Relaxed structures: P4/nmm Ta2Se(001) on I4/mmm La2O2Te(101)

10 cells of Ta2Se(001) on 4 of La2O2Te(101), with [110] along [13-1]; the film is strained by +3.5% and −3.9% in the plane and +0.9% along its normal. The learned potential PET-MAD placed the film on the substrate, for up to three pairs of terminations. DFT then relaxed up to 6 Å on each side of the interface, with the rest of the substrate held and the rest of the film rigid, and the same atoms of each slab alone.

The interface (40 La, 40 O, 40 Se, 80 Ta and 20 Te atoms), relaxed in r2SCAN+rVV10:
220
Lattice="-6.1695 6.8511 0 -10.2825 -6.8511 0 0 0 51.2" pbc="T T F"
La -10.283 -6.447 6.629
La -12.339 0.404 6.629
La -8.226 0.404 6.629
La -4.113 0.404 6.629
O -8.226 -5.447 6.766
O -10.283 1.404 6.766
O -6.17 1.404 6.766
O -2.057 1.404 6.766
Te -14.395 -2.043 7.689
Te -10.282 -2.043 7.689
Te -6.169 -2.043 7.689
Te -8.225 4.809 7.689
O -10.282 -5.718 8.729
O -12.339 1.133 8.729
O -8.226 1.133 8.729
O -4.113 1.133 8.729
La -12.339 -4.548 8.98
La -8.226 -4.548 8.98
La -10.282 2.303 8.98
La -6.169 2.303 8.98
La -12.339 -0.612 10.364
La -8.226 -0.612 10.364
La -4.113 -0.612 10.364
La -6.17 6.239 10.364
O -14.396 0.578 10.665
O -10.283 0.578 10.665
O -6.17 0.578 10.665
O -2.057 0.578 10.665
Te -10.282 -3.147 11.638
Te -6.169 -3.147 11.638
Te -8.226 3.704 11.638
Te -4.113 3.704 11.638
O -12.339 -0.03 12.618
O -8.226 -0.03 12.618
O -4.113 -0.03 12.618
O -6.169 6.821 12.618
La -14.396 1.11 12.977
La -10.282 1.11 12.977
La -6.169 1.11 12.977
La -2.057 1.11 12.977
La -12.339 -1.788 14.221
La -8.226 -1.788 14.221
La -4.113 -1.788 14.221
La -6.169 5.063 14.221
O -14.396 -0.648 14.58
O -10.282 -0.648 14.58
O -6.169 -0.648 14.58
O -2.057 -0.648 14.58
Te -10.282 -4.382 15.561
Te -12.339 2.469 15.561
Te -8.226 2.469 15.561
Te -4.113 2.469 15.561
O -12.339 -1.265 16.542
O -8.226 -1.265 16.542
O -4.113 -1.265 16.542
O -6.169 5.586 16.542
La -14.396 -0.125 16.901
La -10.282 -0.125 16.901
La -6.169 -0.125 16.901
La -2.057 -0.125 16.901
La -12.339 -3.023 18.145
La -8.226 -3.023 18.145
La -10.282 3.829 18.145
La -6.169 3.829 18.145
O -14.396 -1.882 18.503
O -10.282 -1.882 18.503
O -6.169 -1.882 18.503
O -8.226 4.969 18.503
Te -10.282 -5.617 19.484
Te -12.339 1.235 19.484
Te -8.226 1.235 19.484
Te -4.113 1.235 19.484
O -12.34 -2.493 20.46
O -8.229 -2.493 20.459
O -4.112 -2.493 20.459
O -6.167 4.358 20.46
La -14.395 -1.321 20.787
La -10.283 -1.323 20.787
La -6.17 -1.325 20.788
La -2.055 -1.325 20.79
La -8.233 -4.231 22.146
La -10.28 2.616 22.14
La -12.341 -4.223 22.156
La -6.161 2.624 22.151
O -10.285 -3.067 22.4
O -6.172 -3.083 22.383
O -8.223 3.773 22.394
O -4.11 3.791 22.409
Te -12.336 0.095 23.44
Te -10.298 -6.76 23.451
Te -8.214 0.092 23.46
Te -4.112 0.088 23.471
O -8.232 -3.377 24.348
O -10.284 3.466 24.34
O -6.161 3.486 24.344
O -12.338 -3.357 24.35
La -10.28 -2.388 24.57
La -6.171 -2.418 24.555
La -8.228 4.435 24.566
La -4.11 4.472 24.577
Se -9.501 -4.284 27.343
Se -12.578 -0.867 27.318
Se -12.38 2.568 27.339
Se -9.081 2.583 27.34
Se -5.786 2.594 27.349
Se -5.6 5.993 27.33
Se -9.271 -0.832 27.351
Se -5.987 -0.812 27.377
Se -2.714 -0.825 27.368
Se -2.501 2.583 27.351
Ta -11.044 -2.567 28.598
Ta -7.754 -2.567 28.594
Ta -4.457 -2.564 28.594
Ta -14.123 0.85 28.576
Ta -10.835 0.862 28.585
Ta -7.544 0.881 28.598
Ta -4.249 0.884 28.601
Ta -0.957 0.866 28.588
Ta -7.329 4.291 28.596
Ta -4.043 4.289 28.596
Ta -9.493 -4.277 30.205
Ta -12.581 -0.844 30.202
Ta -9.291 -0.845 30.204
Ta -5.998 -0.845 30.208
Ta -2.707 -0.844 30.21
Ta -12.376 2.576 30.202
Ta -9.085 2.58 30.207
Ta -5.792 2.58 30.213
Ta -2.5 2.577 30.212
Ta -5.586 6.009 30.205
Ta -11.037 -2.559 31.726
Ta -7.746 -2.559 31.726
Ta -4.456 -2.559 31.726
Ta -14.121 0.867 31.726
Ta -10.831 0.867 31.726
Ta -7.541 0.867 31.726
Ta -4.25 0.867 31.726
Ta -0.96 0.867 31.726
Ta -7.335 4.293 31.726
Ta -4.045 4.293 31.726
Ta -9.496 -4.273 33.355
Ta -12.58 -0.847 33.355
Ta -9.29 -0.847 33.355
Ta -6 -0.847 33.355
Ta -2.709 -0.847 33.355
Ta -12.375 2.578 33.355
Ta -9.084 2.578 33.355
Ta -5.794 2.578 33.355
Ta -2.504 2.578 33.355
Ta -5.588 6.004 33.355
Se -11.037 -2.559 34.588
Se -7.747 -2.559 34.588
Se -4.456 -2.559 34.588
Se -14.122 0.867 34.588
Se -10.831 0.867 34.588
Se -7.541 0.867 34.588
Se -4.25 0.867 34.588
Se -0.96 0.867 34.588
Se -7.335 4.292 34.588
Se -4.045 4.292 34.588
Se -9.495 -4.271 37.397
Se -12.579 -0.845 37.397
Se -9.289 -0.845 37.397
Se -5.998 -0.845 37.397
Se -2.708 -0.845 37.397
Se -12.374 2.58 37.397
Se -9.083 2.58 37.397
Se -5.793 2.58 37.397
Se -2.502 2.58 37.397
Se -5.587 6.006 37.397
Ta -11.037 -2.56 38.63
Ta -7.747 -2.56 38.63
Ta -4.456 -2.56 38.63
Ta -14.122 0.866 38.63
Ta -10.831 0.865 38.63
Ta -7.541 0.866 38.63
Ta -4.251 0.865 38.63
Ta -0.96 0.866 38.63
Ta -7.335 4.291 38.63
Ta -4.045 4.291 38.63
Ta -9.494 -4.271 40.259
Ta -12.579 -0.846 40.259
Ta -9.288 -0.846 40.259
Ta -5.998 -0.846 40.259
Ta -2.707 -0.846 40.259
Ta -12.373 2.58 40.259
Ta -9.083 2.58 40.259
Ta -5.792 2.58 40.259
Ta -2.502 2.58 40.259
Ta -5.586 6.005 40.259
Ta -11.035 -2.557 41.792
Ta -7.745 -2.557 41.792
Ta -4.455 -2.557 41.792
Ta -14.12 0.869 41.792
Ta -10.83 0.869 41.792
Ta -7.539 0.869 41.792
Ta -4.249 0.868 41.792
Ta -0.958 0.868 41.792
Ta -7.334 4.294 41.792
Ta -4.043 4.294 41.792
Ta -9.501 -4.277 43.396
Ta -12.585 -0.851 43.396
Ta -9.295 -0.851 43.396
Ta -6.005 -0.851 43.396
Ta -2.714 -0.851 43.396
Ta -12.38 2.574 43.396
Ta -9.089 2.574 43.396
Ta -5.799 2.574 43.396
Ta -2.508 2.574 43.396
Ta -5.593 6 43.396
Se -11.039 -2.557 44.622
Se -7.748 -2.557 44.622
Se -4.458 -2.557 44.622
Se -14.123 0.869 44.622
Se -10.833 0.869 44.622
Se -7.543 0.869 44.622
Se -4.252 0.869 44.622
Se -0.962 0.869 44.622
Se -7.337 4.295 44.622
Se -4.047 4.295 44.622

The strained slab of P4/nmm Ta2Se(001) alone (40 Se and 80 Ta atoms), relaxed in r2SCAN+rVV10:
120
Lattice="-6.1695 6.8511 0 -10.2825 -6.8511 0 0 0 30.72" pbc="T T F"
Se -9.494 -4.269 6.724
Se -12.578 -0.844 6.724
Se -9.288 -0.844 6.724
Se -5.998 -0.844 6.724
Se -2.707 -0.844 6.724
Se -12.373 2.582 6.724
Se -9.082 2.582 6.724
Se -5.792 2.582 6.724
Se -2.502 2.582 6.724
Se -5.586 6.008 6.724
Ta -11.037 -2.557 7.961
Ta -7.746 -2.557 7.961
Ta -4.456 -2.557 7.961
Ta -14.121 0.868 7.961
Ta -10.831 0.868 7.961
Ta -7.541 0.868 7.961
Ta -4.25 0.868 7.961
Ta -0.96 0.868 7.961
Ta -7.335 4.294 7.961
Ta -4.045 4.294 7.961
Ta -9.493 -4.269 9.574
Ta -12.577 -0.843 9.574
Ta -9.287 -0.843 9.574
Ta -5.996 -0.843 9.574
Ta -2.706 -0.843 9.574
Ta -12.372 2.582 9.574
Ta -9.081 2.582 9.574
Ta -5.791 2.582 9.574
Ta -2.5 2.582 9.574
Ta -5.585 6.008 9.574
Ta -11.035 -2.556 11.095
Ta -7.744 -2.555 11.095
Ta -4.454 -2.555 11.095
Ta -14.119 0.87 11.095
Ta -10.829 0.87 11.095
Ta -7.538 0.87 11.095
Ta -4.248 0.87 11.095
Ta -0.958 0.87 11.095
Ta -7.333 4.296 11.095
Ta -4.042 4.296 11.095
Ta -9.493 -4.27 12.725
Ta -12.578 -0.844 12.725
Ta -9.288 -0.844 12.725
Ta -5.997 -0.844 12.725
Ta -2.707 -0.844 12.725
Ta -12.373 2.582 12.725
Ta -9.082 2.582 12.725
Ta -5.792 2.582 12.725
Ta -2.501 2.582 12.725
Ta -5.586 6.007 12.725
Se -11.035 -2.555 13.958
Se -7.744 -2.555 13.958
Se -4.454 -2.555 13.958
Se -14.12 0.87 13.958
Se -10.829 0.87 13.958
Se -7.539 0.87 13.958
Se -4.248 0.87 13.958
Se -0.958 0.87 13.958
Se -7.333 4.295 13.958
Se -4.043 4.295 13.958
Se -9.492 -4.268 16.767
Se -12.577 -0.842 16.767
Se -9.287 -0.842 16.767
Se -5.996 -0.842 16.767
Se -2.706 -0.842 16.767
Se -12.371 2.584 16.767
Se -9.081 2.584 16.767
Se -5.791 2.584 16.767
Se -2.5 2.583 16.767
Se -5.585 6.009 16.767
Ta -11.035 -2.557 18
Ta -7.744 -2.557 18
Ta -4.454 -2.557 18
Ta -14.12 0.869 18
Ta -10.829 0.869 18
Ta -7.539 0.869 18
Ta -4.248 0.869 18
Ta -0.958 0.869 18
Ta -7.333 4.294 18
Ta -4.043 4.294 18
Ta -9.492 -4.268 19.629
Ta -12.576 -0.843 19.629
Ta -9.286 -0.843 19.629
Ta -5.996 -0.843 19.629
Ta -2.705 -0.843 19.629
Ta -12.371 2.583 19.629
Ta -9.08 2.583 19.629
Ta -5.79 2.583 19.629
Ta -2.5 2.583 19.629
Ta -5.584 6.008 19.629
Ta -11.033 -2.554 21.162
Ta -7.743 -2.554 21.162
Ta -4.452 -2.554 21.162
Ta -14.118 0.872 21.162
Ta -10.827 0.872 21.162
Ta -7.537 0.872 21.162
Ta -4.247 0.872 21.162
Ta -0.956 0.872 21.162
Ta -7.331 4.297 21.162
Ta -4.041 4.297 21.162
Ta -9.498 -4.274 22.766
Ta -12.583 -0.848 22.766
Ta -9.293 -0.848 22.766
Ta -6.002 -0.848 22.766
Ta -2.712 -0.848 22.766
Ta -12.378 2.577 22.766
Ta -9.087 2.577 22.766
Ta -5.797 2.577 22.766
Ta -2.506 2.577 22.766
Ta -5.591 6.003 22.766
Se -11.036 -2.553 23.992
Se -7.746 -2.553 23.992
Se -4.456 -2.553 23.992
Se -14.121 0.872 23.992
Se -10.831 0.872 23.992
Se -7.54 0.872 23.992
Se -4.25 0.872 23.992
Se -0.96 0.872 23.992
Se -7.335 4.298 23.992
Se -4.044 4.298 23.992
